Relaxed surfaces of BaAl2Ge2 (I4/mmm)

Miller indices refer to the conventional cell with roughly a = 4.2 Å, c = 13.5 Å. A slab's termination, or an adsorbate's site, needn't be the most stable one. Unless it was free, the lattice is the bulk crystal's, which may come from another functional.

A (001) slab with O added as an adsorbate (8 Al, 4 Ba, 8 Ge and 1 O atoms), relaxed in RPBE with the first 17 atoms held:
21
Lattice="6.0253 0 0 0 6.0253 0 0 0 29.4195" pbc="T T F"
Ba 0 0 7.216
Ge 3.013 0 8.436
Ge 0 3.013 8.436
Al 1.539 1.539 10.023
Al 4.486 1.539 10.023
Al 1.539 4.486 10.023
Al 4.486 4.486 10.023
Ge 0 0 11.523
Ge 3.013 3.013 11.642
Ba 3.013 0 13.46
Ba 0 3.013 13.46
Ge 0 0 15.278
Ge 3.013 3.013 15.396
Al 1.474 1.474 16.896
Al 4.552 1.474 16.896
Al 1.474 4.552 16.896
Al 4.552 4.552 16.896
Ge 3.013 0.046 18.423
Ge 0 3.034 18.484
Ba 3.013 3.234 20.024
O 3.013 5.711 20.198

A (001) slab with O added as an adsorbate (8 Al, 4 Ba, 8 Ge and 1 O atoms), relaxed in RPBE with the first 17 atoms held:
21
Lattice="6.0253 0 0 0 6.0253 0 0 0 29.4195" pbc="T T F"
Ba 0 0 7.216
Ge 3.013 0 8.436
Ge 0 3.013 8.436
Al 1.539 1.539 10.023
Al 4.486 1.539 10.023
Al 1.539 4.486 10.023
Al 4.486 4.486 10.023
Ge 0 0 11.523
Ge 3.013 3.013 11.642
Ba 3.013 0 13.46
Ba 0 3.013 13.46
Ge 0 0 15.278
Ge 3.013 3.013 15.396
Al 1.474 1.474 16.896
Al 4.552 1.474 16.896
Al 1.474 4.552 16.896
Al 4.552 4.552 16.896
Ge 2.795 0.123 18.513
O 4.928 4.25 18.611
Ge 0.084 2.667 18.753
Ba 3.091 3.135 19.884

A (001) slab with O added as an adsorbate (8 Al, 4 Ba, 8 Ge and 1 O atoms), relaxed in RPBE with the first 17 atoms held:
21
Lattice="6.0253 0 0 0 6.0253 0 0 0 29.4195" pbc="T T F"
Ba 0 0 7.216
Ge 3.013 0 8.436
Ge 0 3.013 8.436
Al 1.539 1.539 10.023
Al 4.486 1.539 10.023
Al 1.539 4.486 10.023
Al 4.486 4.486 10.023
Ge 0 0 11.523
Ge 3.013 3.013 11.642
Ba 3.013 0 13.46
Ba 0 3.013 13.46
Ge 0 0 15.278
Ge 3.013 3.013 15.396
Al 1.474 1.474 16.896
Al 4.552 1.474 16.896
Al 1.474 4.552 16.896
Al 4.552 4.552 16.896
Ge 0 3.013 18.422
Ge 3.013 0 18.487
Ba 3.013 3.013 19.979
O 0 3.013 20.217

A (001) slab (8 Al, 4 Ba and 8 Ge atoms), relaxed in RPBE with the first 17 atoms held:
20
Lattice="6.0253 0 0 0 6.0253 0 0 0 29.4195" pbc="T T F"
Ba 0 0 7.216
Ge 3.013 0 8.436
Ge 0 3.013 8.436
Al 1.539 1.539 10.023
Al 4.486 1.539 10.023
Al 1.539 4.486 10.023
Al 4.486 4.486 10.023
Ge 0 0 11.523
Ge 3.013 3.013 11.642
Ba 3.013 0 13.46
Ba 0 3.013 13.46
Ge 0 0 15.278
Ge 3.013 3.013 15.396
Al 1.474 1.474 16.896
Al 4.552 1.474 16.896
Al 1.474 4.552 16.896
Al 4.552 4.552 16.896
Ge 0 3.014 18.489
Ge 3.013 6.024 18.489
Ba 3.013 3.009 19.714
